Relaxed crystal structures

CsInSe2 (C2/c), relaxed in r2SCAN+rVV10:
{"group": "C2/c", "cell": {"a": 7.994, "b": 12.279, "c": 6.598, "beta": 115.97}, "sites": [["Cs", "4e", 0, 0.3622, 0.25], ["In", "4e", 0, 0.9921, 0.25], ["Se", "8f", 0.2007, 0.114, 0.1173]]}

Rb2In4Se7 (P31c), relaxed in r2SCAN+rVV10:
{"group": "P31c", "cell": {"a": 8.589, "c": 13.714}, "sites": [["Rb", "2b", "2/3", "1/3", 0.876], ["Rb", "2b", "2/3", "1/3", 0.5257], ["In", "2a", 0, 0, 0.4345], ["In", "6c", 0.1415, 0.7923, 0.6627], ["Se", "2a", 0, 0, 0.2357], ["Se", "6c", 0.5384, 0.5372, 0.7207], ["Se", "6c", 0.0339, 0.7342, 0.4848]]}

Zn4In6Se13 (I-43m), relaxed in r2SCAN:
{"group": "I-43m", "cell": {"a": 11.211}, "sites": [["Zn", "8c", 0.1349, 0.1349, 0.1349], ["In", "12d", 0.25, 0.5, 0], ["Se", "2a", 0, 0, 0], ["Se", "24g", 0.1168, 0.1168, 0.354]]}

CsInSe2 (C2/c), relaxed in r2SCAN+rVV10:
{"group": "C2/c", "cell": {"a": 11.581, "b": 11.58, "c": 17.052, "beta": 99.74}, "sites": [["Cs", "8f", 0.036, 0.187, 0.3949], ["Cs", "8f", 0.215, 0.4373, 0.1091], ["In", "8f", 0.1032, 0.1884, 0.6653], ["In", "8f", 0.1454, 0.4371, 0.8344], ["Se", "4e", 0, 0.4241, 0.25], ["Se", "4e", 0, 0.9502, 0.25], ["Se", "8f", 0.045, 0.313, 0.9301], ["Se", "8f", 0.2054, 0.0625, 0.5707], ["Se", "8f", 0.237, 0.1873, 0.2501]]}

Mg3In4Se9 (C2), relaxed in r2SCAN+rVV10:
{"group": "C2", "cell": {"a": 13.148, "b": 5.8, "c": 12.407, "beta": 109.17}, "sites": [["Mg", "2a", 0, 0, 0], ["Mg", "4c", 0.3255, 0.0105, 0.4426], ["In", "4c", 0.3318, -0.004, 0.1103], ["In", "4c", 0.001, -0.0165, 0.3269], ["Se", "2b", 0, 0.2547, 0.5], ["Se", "4c", 0.6646, 0.2291, 0.0677], ["Se", "4c", 0.0125, 0.2686, 0.1699], ["Se", "4c", 0.3185, 0.269, 0.2718], ["Se", "4c", 0.6684, 0.2301, 0.3784]]}

Li4In6Se11 (C2), relaxed in r2SCAN+rVV10:
{"group": "C2", "cell": {"a": 13.18, "b": 5.866, "c": 14.963, "beta": 105.03}, "sites": [["Li", "4c", 0.4587, 0.0176, 0.1737], ["Li", "4c", 0.6387, 0, 0.453], ["In", "4c", 0.7229, -0.0197, 0.0796], ["In", "4c", 0.1781, 0.0176, 0.2651], ["In", "4c", 0.9121, 0.9984, 0.364], ["Se", "4c", 0.8229, 0.2566, 0.222], ["Se", "4c", 0.3762, 0.2711, 0.0403], ["Se", "4c", 0.0799, 0.2416, 0.1241], ["Se", "4c", 0.5487, 0.2432, 0.3165], ["Se", "4c", 0.2741, 0.2468, 0.4112], ["Se", "2b", 0, 0.2659, 0.5]]}
